Relaxed surfaces of CoRu7 (P-6m2)

Miller indices refer to the conventional cell with roughly a = 5.4 Å, c = 4.2 Å. A slab's termination, or an adsorbate's site, needn't be the most stable one. Unless it was free, the lattice is the bulk crystal's, which may come from another functional.

A (0001) slab with N added as an adsorbate (Co12NRu84, net moment 0.3 μB), relaxed in r2SCAN with the first 48 atoms held:
97
Lattice="-10.736 0 0 -5.368 -9.2977 0 0 0 24.9793" pbc="T T F"
Ru -14.764 -8.523 6.018
Ru -12.076 -8.523 6.018
Ru -9.396 -8.523 6.018
Ru -6.708 -8.523 6.018
Ru -13.42 -6.206 6.013
Ru -10.736 -6.204 6.034
Ru -8.052 -6.206 6.013
Ru -5.368 -6.204 6.034
Ru -12.08 -3.874 6.018
Ru -9.392 -3.874 6.018
Ru -6.712 -3.874 6.018
Ru -4.024 -3.874 6.018
Ru -10.736 -1.557 6.013
Ru -8.052 -1.555 6.034
Ru -5.368 -1.557 6.013
Ru -2.684 -1.555 6.034
Ru -12.075 -6.975 8.056
Ru -9.397 -6.975 8.056
Ru -6.707 -6.975 8.056
Ru -4.029 -6.975 8.056
Ru -10.736 -4.656 8.055
Ru -5.368 -4.656 8.055
Co -8.052 -4.649 8.052
Co -2.684 -4.649 8.052
Ru -9.391 -2.326 8.056
Ru -6.713 -2.326 8.056
Ru -4.023 -2.326 8.056
Ru -1.345 -2.326 8.056
Ru -8.052 -0.007 8.055
Co -5.368 -0.001 8.052
Ru -2.684 -0.007 8.055
Co 0 -0.001 8.052
Ru -14.8 -8.544 10.184
Ru -12.04 -8.544 10.184
Ru -9.432 -8.544 10.184
Ru -6.672 -8.544 10.184
Ru -13.42 -6.155 10.184
Ru -10.736 -6.2 10.184
Ru -8.052 -6.155 10.184
Ru -5.368 -6.2 10.184
Ru -12.116 -3.895 10.184
Ru -9.356 -3.895 10.184
Ru -6.748 -3.895 10.184
Ru -3.988 -3.895 10.184
Ru -8.052 -1.551 10.184
Ru -2.684 -1.551 10.184
Ru -10.736 -1.506 10.184
Ru -5.368 -1.506 10.184
Ru -13.42 -9.294 12.313
Ru -8.052 -9.292 12.315
Ru -14.762 -6.977 12.31
Ru -12.078 -6.977 12.31
Ru -9.394 -6.979 12.316
Ru -6.71 -6.979 12.316
Co -13.42 -4.653 12.306
Ru -10.737 -4.645 12.318
Co -8.052 -4.649 12.314
Ru -5.367 -4.645 12.318
Ru -12.076 -2.329 12.315
Ru -9.397 -2.326 12.317
Ru -6.707 -2.326 12.317
Ru -4.028 -2.329 12.315
Co -10.735 -0.001 12.308
Co -5.369 -0.001 12.308
Ru -14.791 -8.533 14.435
Ru -12.048 -8.533 14.435
Ru -13.42 -6.162 14.426
Ru -10.738 -6.198 14.409
Ru -8.052 -6.155 14.428
Ru -5.366 -6.198 14.409
Ru -9.359 -3.888 14.436
Ru -6.745 -3.888 14.436
Ru -10.742 -1.512 14.448
Ru -8.052 -1.548 14.411
Ru -5.362 -1.512 14.448
Ru -2.684 -1.548 14.368
Ru -9.422 -8.54 14.452
Ru -6.682 -8.54 14.452
Ru -12.112 -3.883 14.45
Ru -3.992 -3.883 14.45
Co -16.05 -9.264 16.447
Co -10.79 -9.264 16.447
Co -13.42 -4.715 16.448
Ru -13.42 -9.275 16.473
Ru -8.052 -9.208 16.545
Ru -14.736 -6.979 16.471
Ru -12.103 -6.979 16.471
Ru -9.375 -6.982 16.469
Ru -6.729 -6.982 16.469
Ru -10.744 -4.629 16.469
Co -8.052 -4.642 16.457
Ru -5.36 -4.629 16.469
Ru -12.005 -2.366 16.544
Ru -4.099 -2.366 16.544
Ru -9.417 -2.325 16.471
Ru -6.687 -2.325 16.471
N -2.684 -1.546 17.53

A (0001) slab with N added as an adsorbate (Co12NRu84, net moment 0.6 μB), relaxed in r2SCAN with the first 48 atoms held:
97
Lattice="-10.736 0 0 -5.368 -9.2977 0 0 0 24.9793" pbc="T T F"
Ru -13.42 -9.271 6.025
Co -10.736 -9.294 6.036
Ru -8.052 -9.271 6.025
Co -5.368 -9.294 6.036
Ru -14.735 -6.984 6.025
Ru -12.105 -6.984 6.025
Ru -9.367 -6.984 6.025
Ru -6.737 -6.984 6.025
Ru -10.736 -4.622 6.025
Co -8.052 -4.645 6.036
Ru -5.368 -4.622 6.025
Co -2.684 -4.645 6.036
Ru -12.051 -2.336 6.025
Ru -9.421 -2.336 6.025
Ru -6.683 -2.336 6.025
Ru -4.053 -2.336 6.025
Ru -14.796 -8.536 8.057
Ru -12.044 -8.536 8.057
Ru -9.428 -8.536 8.057
Ru -6.676 -8.536 8.057
Ru -13.42 -6.153 8.061
Ru -10.736 -6.196 8.088
Ru -8.052 -6.153 8.061
Ru -5.368 -6.196 8.088
Ru -12.112 -3.887 8.057
Ru -9.36 -3.887 8.057
Ru -6.744 -3.887 8.057
Ru -3.992 -3.887 8.057
Ru -10.736 -1.504 8.061
Ru -8.052 -1.548 8.088
Ru -5.368 -1.504 8.061
Ru -2.684 -1.548 8.088
Ru -12.078 -6.973 10.184
Ru -9.394 -6.973 10.184
Ru -6.71 -6.973 10.184
Ru -4.026 -6.973 10.184
Ru -10.736 -4.648 10.184
Co -8.052 -4.649 10.184
Ru -5.368 -4.648 10.184
Co -2.684 -4.649 10.184
Ru -9.394 -2.325 10.184
Ru -6.71 -2.325 10.184
Ru -4.026 -2.325 10.184
Ru -1.342 -2.325 10.184
Ru -8.052 0.001 10.184
Co -5.368 0 10.184
Ru -2.684 0.001 10.184
Co 0 0 10.184
Ru -14.799 -8.541 12.316
Ru -12.041 -8.541 12.316
Ru -9.432 -8.544 12.312
Ru -6.672 -8.544 12.312
Ru -13.42 -6.153 12.321
Ru -10.738 -6.197 12.29
Ru -8.052 -6.152 12.314
Ru -5.366 -6.197 12.29
Ru -12.114 -3.893 12.319
Ru -9.358 -3.894 12.316
Ru -6.746 -3.894 12.316
Ru -3.99 -3.893 12.319
Ru -2.684 -1.55 12.289
Ru -10.737 -1.506 12.319
Ru -8.052 -1.549 12.307
Ru -5.367 -1.506 12.319
Ru -12.071 -6.975 14.442
Ru -9.395 -6.975 14.432
Ru -6.709 -6.975 14.432
Ru -4.033 -6.975 14.442
Ru -10.731 -4.655 14.443
Ru -5.373 -4.655 14.443
Co -2.684 -4.65 14.422
Co -8.052 -4.643 14.444
Ru -9.391 -2.324 14.434
Ru -6.713 -2.324 14.434
Ru -4.022 -2.321 14.444
Ru -1.346 -2.321 14.444
Co -10.732 -0.002 14.446
Ru -8.052 -0.003 14.437
Co -5.372 -0.002 14.446
Ru -2.684 -0.002 14.434
Ru -14.76 -8.512 16.482
Ru -12.08 -8.512 16.482
Ru -9.398 -8.524 16.475
Ru -6.706 -8.524 16.475
Ru -13.42 -6.289 16.546
Ru -10.69 -6.228 16.458
Ru -8.052 -6.201 16.478
Ru -5.414 -6.228 16.458
Ru -9.403 -3.875 16.481
Ru -6.701 -3.876 16.481
Ru -12.001 -3.831 16.543
Ru -4.103 -3.831 16.543
Ru -10.742 -1.56 16.485
Ru -8.052 -1.553 16.458
Ru -5.362 -1.56 16.485
Ru -2.684 -1.499 16.459
N -2.684 -4.647 17.531

A (0001) slab with O added as an adsorbate (Co12ORu84, net moment 0.4 μB), relaxed in r2SCAN with the first 48 atoms held:
97
Lattice="-10.736 0 0 -5.368 -9.2977 0 0 0 24.9793" pbc="T T F"
Ru -14.764 -8.523 6.018
Ru -12.076 -8.523 6.018
Ru -9.396 -8.523 6.018
Ru -6.708 -8.523 6.018
Ru -13.42 -6.206 6.013
Ru -10.736 -6.204 6.034
Ru -8.052 -6.206 6.013
Ru -5.368 -6.204 6.034
Ru -12.08 -3.874 6.018
Ru -9.392 -3.874 6.018
Ru -6.712 -3.874 6.018
Ru -4.024 -3.874 6.018
Ru -10.736 -1.557 6.013
Ru -8.052 -1.555 6.034
Ru -5.368 -1.557 6.013
Ru -2.684 -1.555 6.034
Ru -12.075 -6.975 8.056
Ru -9.397 -6.975 8.056
Ru -6.707 -6.975 8.056
Ru -4.029 -6.975 8.056
Ru -10.736 -4.656 8.055
Ru -5.368 -4.656 8.055
Co -8.052 -4.649 8.052
Co -2.684 -4.649 8.052
Ru -9.391 -2.326 8.056
Ru -6.713 -2.326 8.056
Ru -4.023 -2.326 8.056
Ru -1.345 -2.326 8.056
Ru -8.052 -0.007 8.055
Co -5.368 -0.001 8.052
Ru -2.684 -0.007 8.055
Co 0 -0.001 8.052
Ru -14.8 -8.544 10.184
Ru -12.04 -8.544 10.184
Ru -9.432 -8.544 10.184
Ru -6.672 -8.544 10.184
Ru -13.42 -6.155 10.184
Ru -10.736 -6.2 10.184
Ru -8.052 -6.155 10.184
Ru -5.368 -6.2 10.184
Ru -12.116 -3.895 10.184
Ru -9.356 -3.895 10.184
Ru -6.748 -3.895 10.184
Ru -3.988 -3.895 10.184
Ru -8.052 -1.551 10.184
Ru -2.684 -1.551 10.184
Ru -10.736 -1.506 10.184
Ru -5.368 -1.506 10.184
Ru -13.422 -9.293 12.318
Ru -8.05 -9.293 12.318
Ru -14.761 -6.977 12.31
Ru -12.081 -6.974 12.318
Ru -9.391 -6.974 12.318
Ru -6.711 -6.977 12.31
Co -13.419 -4.649 12.305
Ru -10.736 -4.645 12.312
Co -8.053 -4.649 12.305
Ru -5.368 -4.643 12.31
Ru -12.078 -2.328 12.31
Ru -9.394 -2.328 12.31
Ru -6.71 -2.33 12.317
Ru -4.026 -2.33 12.317
Co -10.736 -0.004 12.305
Co -5.368 0 12.314
Ru -14.798 -8.525 14.448
Ru -12.042 -8.537 14.433
Ru -9.43 -8.537 14.433
Ru -6.674 -8.525 14.448
Ru -13.433 -6.162 14.445
Ru -10.736 -6.195 14.408
Ru -8.039 -6.162 14.445
Ru -5.368 -6.197 14.363
Ru -12.106 -3.884 14.434
Ru -9.366 -3.884 14.434
Ru -6.733 -3.896 14.449
Ru -4.003 -3.896 14.449
Ru -8.055 -1.551 14.408
Ru -2.681 -1.551 14.408
Ru -10.736 -1.516 14.425
Ru -5.368 -1.505 14.427
Co -13.37 -4.617 16.444
Co -8.102 -4.617 16.444
Co -10.736 -0.061 16.446
Ru -13.436 -9.265 16.465
Co -10.736 -9.291 16.455
Ru -8.036 -9.265 16.465
Ru -14.684 -7.019 16.538
Ru -12.116 -6.975 16.469
Ru -9.356 -6.975 16.469
Ru -6.788 -7.019 16.538
Ru -10.736 -4.631 16.472
Ru -5.368 -4.557 16.538
Ru -12.06 -2.329 16.471
Ru -9.412 -2.329 16.471
Ru -6.685 -2.349 16.467
Ru -4.051 -2.349 16.467
O -5.368 -6.197 17.648

A (0001) slab with O added as an adsorbate (Co12ORu84, net moment 0.3 μB), relaxed in r2SCAN with the first 48 atoms held:
97
Lattice="-10.736 0 0 -5.368 -9.2977 0 0 0 24.9793" pbc="T T F"
Ru -13.42 -9.271 6.025
Co -10.736 -9.294 6.036
Ru -8.052 -9.271 6.025
Co -5.368 -9.294 6.036
Ru -14.735 -6.984 6.025
Ru -12.105 -6.984 6.025
Ru -9.367 -6.984 6.025
Ru -6.737 -6.984 6.025
Ru -10.736 -4.622 6.025
Co -8.052 -4.645 6.036
Ru -5.368 -4.622 6.025
Co -2.684 -4.645 6.036
Ru -12.051 -2.336 6.025
Ru -9.421 -2.336 6.025
Ru -6.683 -2.336 6.025
Ru -4.053 -2.336 6.025
Ru -14.796 -8.536 8.057
Ru -12.044 -8.536 8.057
Ru -9.428 -8.536 8.057
Ru -6.676 -8.536 8.057
Ru -13.42 -6.153 8.061
Ru -10.736 -6.196 8.088
Ru -8.052 -6.153 8.061
Ru -5.368 -6.196 8.088
Ru -12.112 -3.887 8.057
Ru -9.36 -3.887 8.057
Ru -6.744 -3.887 8.057
Ru -3.992 -3.887 8.057
Ru -10.736 -1.504 8.061
Ru -8.052 -1.548 8.088
Ru -5.368 -1.504 8.061
Ru -2.684 -1.548 8.088
Ru -12.078 -6.973 10.184
Ru -9.394 -6.973 10.184
Ru -6.71 -6.973 10.184
Ru -4.026 -6.973 10.184
Ru -10.736 -4.648 10.184
Co -8.052 -4.649 10.184
Ru -5.368 -4.648 10.184
Co -2.684 -4.649 10.184
Ru -9.394 -2.325 10.184
Ru -6.71 -2.325 10.184
Ru -4.026 -2.325 10.184
Ru -1.342 -2.325 10.184
Ru -8.052 0.001 10.184
Co -5.368 0 10.184
Ru -2.684 0.001 10.184
Co 0 0 10.184
Ru -14.798 -8.544 12.318
Ru -12.041 -8.543 12.317
Ru -9.431 -8.543 12.317
Ru -6.674 -8.544 12.318
Ru -13.418 -6.154 12.321
Ru -10.736 -6.199 12.291
Ru -8.054 -6.154 12.321
Ru -5.368 -6.198 12.307
Ru -12.116 -3.895 12.313
Ru -9.356 -3.895 12.313
Ru -6.747 -3.892 12.319
Ru -3.988 -3.892 12.319
Ru -10.736 -1.504 12.316
Ru -8.051 -1.549 12.292
Ru -5.368 -1.504 12.319
Ru -2.685 -1.549 12.292
Co -5.368 -9.294 14.448
Ru -12.073 -6.975 14.442
Ru -9.399 -6.975 14.442
Ru -6.706 -6.973 14.434
Ru -4.03 -6.973 14.434
Ru -10.736 -4.651 14.435
Co -8.049 -4.652 14.45
Ru -5.368 -4.654 14.437
Co -2.687 -4.652 14.45
Ru -9.393 -2.326 14.433
Ru -6.712 -2.323 14.441
Ru -4.023 -2.323 14.441
Ru -1.343 -2.326 14.433
Ru -8.051 -0.004 14.442
Co -5.368 -0.002 14.429
Ru -2.685 -0.004 14.442
Ru -14.741 -8.523 16.48
Ru -12.161 -8.476 16.541
Ru -9.31 -8.476 16.541
Ru -6.731 -8.523 16.48
Ru -13.41 -6.223 16.484
Ru -10.736 -6.156 16.457
Ru -8.062 -6.223 16.484
Ru -5.368 -6.201 16.458
Ru -12.082 -3.877 16.475
Ru -9.39 -3.877 16.475
Ru -6.699 -3.855 16.482
Ru -4.037 -3.855 16.482
Ru -10.736 -1.553 16.48
Ru -8.092 -1.575 16.456
Ru -5.368 -1.65 16.544
Ru -2.644 -1.575 16.456
O -10.736 -9.295 17.647

A (0001) slab with C added as an adsorbate (CCo4Ru28), relaxed in RPBE with the first 16 atoms held:
33
Lattice="5.424 0 0 0 9.3905 0 0 0 20.8279" pbc="T T F"
Ru 1.345 0.778 6.027
Ru 4.079 0.778 6.027
Ru 0 3.13 6.037
Ru 2.712 3.144 6.027
Ru 1.367 5.473 6.027
Ru 4.057 5.473 6.027
Ru 0 7.839 6.027
Ru 2.712 7.825 6.037
Co 0 0 8.096
Ru 2.712 0.005 8.096
Ru 1.361 2.346 8.096
Ru 4.063 2.346 8.096
Ru 0 4.7 8.096
Co 2.712 4.696 8.096
Ru 1.351 7.041 8.096
Ru 4.073 7.041 8.096
Ru 0 3.132 10.216
Ru 2.712 7.834 10.23
Ru 0 7.869 10.246
Ru 1.322 0.765 10.262
Ru 4.102 0.765 10.262
Ru 2.712 3.173 10.284
Ru 1.393 5.462 10.264
Ru 4.031 5.462 10.264
Ru 2.712 0.017 12.318
Co 2.712 4.777 12.282
Ru 1.333 7.05 12.315
Ru 4.091 7.05 12.315
Co 0 9.329 12.279
Ru 1.421 2.305 12.389
Ru 4.003 2.305 12.388
Ru 0 4.809 12.383
C 0 3.153 13.384

A (0001) slab with C added as an adsorbate (CCo4Ru28), relaxed in RPBE with the first 16 atoms held:
33
Lattice="5.424 0 0 0 9.3905 0 0 0 20.8279" pbc="T T F"
Ru 2.712 0.023 6.026
Ru 1.379 2.334 6.026
Ru 4.044 2.334 6.026
Ru 0 4.718 6.026
Ru 1.333 7.03 6.026
Ru 4.091 7.03 6.026
Co 0 0.001 6.06
Co 2.712 4.696 6.06
Ru 1.32 0.761 8.096
Ru 4.104 0.761 8.096
Ru 0 3.128 8.096
Ru 2.712 3.174 8.096
Ru 1.392 5.456 8.096
Ru 4.032 5.456 8.096
Ru 2.712 7.824 8.096
Ru 0 7.869 8.096
Ru 2.712 0.006 10.244
Co 2.712 4.697 10.218
Ru 1.352 7.038 10.249
Ru 4.072 7.038 10.249
Co 0 9.377 10.249
Ru 1.358 2.343 10.257
Ru 4.066 2.343 10.257
Ru 0 4.694 10.273
Ru 1.328 0.764 12.312
Ru 4.096 0.764 12.312
Ru 0 3.077 12.306
Ru 0 7.825 12.318
Ru 2.712 7.863 12.297
Ru 2.712 2.987 12.405
Ru 1.285 5.519 12.398
Ru 4.138 5.519 12.398
C 2.712 4.654 13.374

A (0001) slab with CO added as an adsorbate (CCo12ORu84, net moment 0.1 μB), relaxed in r2SCAN with the first 48 atoms held:
98
Lattice="-10.736 0 0 -5.368 -9.2977 0 0 0 24.9793" pbc="T T F"
Ru -14.764 -8.523 6.018
Ru -12.076 -8.523 6.018
Ru -9.396 -8.523 6.018
Ru -6.708 -8.523 6.018
Ru -13.42 -6.206 6.013
Ru -10.736 -6.204 6.034
Ru -8.052 -6.206 6.013
Ru -5.368 -6.204 6.034
Ru -12.08 -3.874 6.018
Ru -9.392 -3.874 6.018
Ru -6.712 -3.874 6.018
Ru -4.024 -3.874 6.018
Ru -10.736 -1.557 6.013
Ru -8.052 -1.555 6.034
Ru -5.368 -1.557 6.013
Ru -2.684 -1.555 6.034
Ru -12.075 -6.975 8.056
Ru -9.397 -6.975 8.056
Ru -6.707 -6.975 8.056
Ru -4.029 -6.975 8.056
Ru -10.736 -4.656 8.055
Ru -5.368 -4.656 8.055
Co -8.052 -4.649 8.052
Co -2.684 -4.649 8.052
Ru -9.391 -2.326 8.056
Ru -6.713 -2.326 8.056
Ru -4.023 -2.326 8.056
Ru -1.345 -2.326 8.056
Ru -8.052 -0.007 8.055
Co -5.368 -0.001 8.052
Ru -2.684 -0.007 8.055
Co 0 -0.001 8.052
Ru -14.8 -8.544 10.184
Ru -12.04 -8.544 10.184
Ru -9.432 -8.544 10.184
Ru -6.672 -8.544 10.184
Ru -13.42 -6.155 10.184
Ru -10.736 -6.2 10.184
Ru -8.052 -6.155 10.184
Ru -5.368 -6.2 10.184
Ru -12.116 -3.895 10.184
Ru -9.356 -3.895 10.184
Ru -6.748 -3.895 10.184
Ru -3.988 -3.895 10.184
Ru -8.052 -1.551 10.184
Ru -2.684 -1.551 10.184
Ru -10.736 -1.506 10.184
Ru -5.368 -1.506 10.184
Ru -13.421 -9.294 12.314
Ru -8.051 -9.294 12.314
Ru -14.762 -6.977 12.322
Ru -12.08 -6.975 12.314
Ru -9.392 -6.975 12.314
Ru -6.71 -6.976 12.322
Co -8.051 -4.651 12.307
Co -2.685 -4.651 12.307
Ru -10.736 -4.645 12.313
Ru -5.368 -4.646 12.322
Ru -12.078 -2.328 12.311
Ru -9.394 -2.328 12.311
Ru -6.71 -2.329 12.313
Ru -4.026 -2.329 12.313
Co -5.368 0 12.308
Co 0 0 12.304
Ru -14.799 -8.543 14.438
Ru -12.044 -8.537 14.432
Ru -9.428 -8.537 14.432
Ru -6.673 -8.542 14.438
Ru -13.418 -6.152 14.436
Ru -10.736 -6.197 14.401
Ru -8.053 -6.152 14.436
Ru -5.368 -6.196 14.415
Ru -12.113 -3.889 14.435
Ru -9.359 -3.889 14.435
Ru -6.749 -3.891 14.438
Ru -3.987 -3.891 14.438
Ru -10.736 -1.506 14.43
Ru -8.053 -1.549 14.4
Ru -5.368 -1.507 14.424
Ru -2.683 -1.549 14.4
Co -10.736 -9.294 16.447
Ru -13.422 -9.274 16.465
Ru -8.05 -9.274 16.465
Ru -14.702 -7.007 16.54
Ru -12.104 -6.982 16.466
Ru -9.368 -6.982 16.466
Ru -6.771 -7.007 16.54
Co -13.395 -4.634 16.457
Ru -10.736 -4.628 16.47
Co -8.077 -4.634 16.457
Ru -5.368 -4.578 16.54
Ru -12.055 -2.333 16.468
Ru -9.417 -2.333 16.468
Ru -6.681 -2.333 16.463
Ru -4.055 -2.333 16.463
Co -10.736 -0.026 16.458
C -5.367 -6.193 17.865
O -5.369 -6.207 19.059

A (0001) slab with CO added as an adsorbate (CCo12ORu84, net moment 0.3 μB), relaxed in r2SCAN with the first 48 atoms held:
98
Lattice="-10.736 0 0 -5.368 -9.2977 0 0 0 24.9793" pbc="T T F"
Ru -14.764 -8.523 6.018
Ru -12.076 -8.523 6.018
Ru -9.396 -8.523 6.018
Ru -6.708 -8.523 6.018
Ru -13.42 -6.206 6.013
Ru -10.736 -6.204 6.034
Ru -8.052 -6.206 6.013
Ru -5.368 -6.204 6.034
Ru -12.08 -3.874 6.018
Ru -9.392 -3.874 6.018
Ru -6.712 -3.874 6.018
Ru -4.024 -3.874 6.018
Ru -10.736 -1.557 6.013
Ru -8.052 -1.555 6.034
Ru -5.368 -1.557 6.013
Ru -2.684 -1.555 6.034
Ru -12.075 -6.975 8.056
Ru -9.397 -6.975 8.056
Ru -6.707 -6.975 8.056
Ru -4.029 -6.975 8.056
Ru -10.736 -4.656 8.055
Ru -5.368 -4.656 8.055
Co -8.052 -4.649 8.052
Co -2.684 -4.649 8.052
Ru -9.391 -2.326 8.056
Ru -6.713 -2.326 8.056
Ru -4.023 -2.326 8.056
Ru -1.345 -2.326 8.056
Ru -8.052 -0.007 8.055
Co -5.368 -0.001 8.052
Ru -2.684 -0.007 8.055
Co 0 -0.001 8.052
Ru -14.8 -8.544 10.184
Ru -12.04 -8.544 10.184
Ru -9.432 -8.544 10.184
Ru -6.672 -8.544 10.184
Ru -13.42 -6.155 10.184
Ru -10.736 -6.2 10.184
Ru -8.052 -6.155 10.184
Ru -5.368 -6.2 10.184
Ru -12.116 -3.895 10.184
Ru -9.356 -3.895 10.184
Ru -6.748 -3.895 10.184
Ru -3.988 -3.895 10.184
Ru -8.052 -1.551 10.184
Ru -2.684 -1.551 10.184
Ru -10.736 -1.506 10.184
Ru -5.368 -1.506 10.184
Ru -13.421 -9.294 12.313
Ru -8.051 -9.294 12.313
Ru -14.76 -6.976 12.31
Ru -12.081 -6.974 12.314
Ru -9.391 -6.974 12.314
Ru -6.712 -6.976 12.31
Co -13.417 -4.649 12.311
Ru -10.736 -4.643 12.311
Co -8.055 -4.65 12.311
Ru -5.368 -4.646 12.331
Ru -12.077 -2.327 12.314
Ru -9.394 -2.327 12.314
Ru -6.711 -2.327 12.31
Ru -4.025 -2.327 12.31
Co -5.368 -0.002 12.313
Co 0 0 12.312
Ru -14.796 -8.535 14.444
Ru -12.042 -8.534 14.435
Ru -9.43 -8.534 14.435
Ru -6.676 -8.535 14.444
Ru -13.427 -6.151 14.429
Ru -10.736 -6.196 14.402
Ru -8.045 -6.151 14.429
Ru -5.368 -6.209 14.397
Ru -12.109 -3.892 14.44
Ru -9.363 -3.892 14.44
Ru -6.752 -3.878 14.414
Ru -3.984 -3.878 14.413
Ru -10.736 -1.502 14.435
Ru -8.047 -1.549 14.417
Ru -5.368 -1.509 14.424
Ru -2.689 -1.549 14.417
Co -8.052 -4.641 16.45
Co -2.683 -4.641 16.449
Ru -13.416 -9.278 16.466
Co -10.736 -9.292 16.451
Ru -8.056 -9.278 16.466
Co -5.368 -9.295 16.458
Ru -14.728 -6.997 16.469
Ru -12.099 -6.985 16.467
Ru -9.373 -6.985 16.467
Ru -6.744 -6.997 16.469
Ru -10.736 -4.63 16.469
Ru -12.051 -2.339 16.468
Ru -9.42 -2.339 16.468
Ru -6.701 -2.316 16.461
Ru -4.035 -2.316 16.461
Ru -5.368 -4.638 16.608
C -5.367 -4.632 18.484
O -5.365 -4.627 19.637

A (0001) slab with CO added as an adsorbate (CCo12ORu84, net moment 0.1 μB), relaxed in r2SCAN with the first 48 atoms held:
98
Lattice="-10.736 0 0 -5.368 -9.2977 0 0 0 24.9793" pbc="T T F"
Ru -13.42 -9.271 6.025
Co -10.736 -9.294 6.036
Ru -8.052 -9.271 6.025
Co -5.368 -9.294 6.036
Ru -14.735 -6.984 6.025
Ru -12.105 -6.984 6.025
Ru -9.367 -6.984 6.025
Ru -6.737 -6.984 6.025
Ru -10.736 -4.622 6.025
Co -8.052 -4.645 6.036
Ru -5.368 -4.622 6.025
Co -2.684 -4.645 6.036
Ru -12.051 -2.336 6.025
Ru -9.421 -2.336 6.025
Ru -6.683 -2.336 6.025
Ru -4.053 -2.336 6.025
Ru -14.796 -8.536 8.057
Ru -12.044 -8.536 8.057
Ru -9.428 -8.536 8.057
Ru -6.676 -8.536 8.057
Ru -13.42 -6.153 8.061
Ru -10.736 -6.196 8.088
Ru -8.052 -6.153 8.061
Ru -5.368 -6.196 8.088
Ru -12.112 -3.887 8.057
Ru -9.36 -3.887 8.057
Ru -6.744 -3.887 8.057
Ru -3.992 -3.887 8.057
Ru -10.736 -1.504 8.061
Ru -8.052 -1.548 8.088
Ru -5.368 -1.504 8.061
Ru -2.684 -1.548 8.088
Ru -12.078 -6.973 10.184
Ru -9.394 -6.973 10.184
Ru -6.71 -6.973 10.184
Ru -4.026 -6.973 10.184
Ru -10.736 -4.648 10.184
Co -8.052 -4.649 10.184
Ru -5.368 -4.648 10.184
Co -2.684 -4.649 10.184
Ru -9.394 -2.325 10.184
Ru -6.71 -2.325 10.184
Ru -4.026 -2.325 10.184
Ru -1.342 -2.325 10.184
Ru -8.052 0.001 10.184
Co -5.368 0 10.184
Ru -2.684 0.001 10.184
Co 0 0 10.184
Ru -14.798 -8.543 12.311
Ru -12.042 -8.543 12.31
Ru -9.429 -8.542 12.327
Ru -6.675 -8.542 12.327
Ru -13.42 -6.154 12.316
Ru -10.731 -6.2 12.308
Ru -8.052 -6.156 12.328
Ru -5.372 -6.2 12.309
Ru -12.115 -3.893 12.313
Ru -9.356 -3.895 12.313
Ru -6.747 -3.895 12.313
Ru -3.989 -3.894 12.313
Ru -10.736 -1.506 12.313
Ru -8.052 -1.55 12.302
Ru -5.368 -1.506 12.312
Ru -2.684 -1.543 12.31
Ru -12.072 -6.973 14.432
Ru -9.399 -6.972 14.447
Ru -6.703 -6.972 14.447
Ru -4.032 -6.973 14.432
Ru -10.739 -4.653 14.431
Ru -5.365 -4.653 14.431
Co -8.051 -4.643 14.43
Co -2.683 -4.649 14.437
Ru -9.388 -2.323 14.435
Ru -6.715 -2.323 14.434
Ru -4.02 -2.323 14.432
Ru -1.348 -2.324 14.433
Co -10.721 -0.008 14.412
Ru -8.052 -0.007 14.434
Co -5.383 -0.009 14.411
Ru -2.683 -0.005 14.453
Ru -14.77 -8.519 16.47
Ru -12.069 -8.519 16.469
Ru -9.423 -8.532 16.533
Ru -6.681 -8.532 16.536
Ru -13.42 -6.203 16.473
Ru -10.757 -6.189 16.462
Ru -8.051 -6.168 16.52
Ru -5.346 -6.189 16.462
Ru -12.075 -3.87 16.474
Ru -9.397 -3.878 16.471
Ru -6.707 -3.875 16.471
Ru -4.029 -3.87 16.474
Ru -10.742 -1.551 16.473
Ru -8.051 -1.551 16.454
Ru -5.363 -1.551 16.472
Ru -2.683 -1.577 16.466
C -8.059 -7.847 17.949
O -8.05 -7.762 19.13
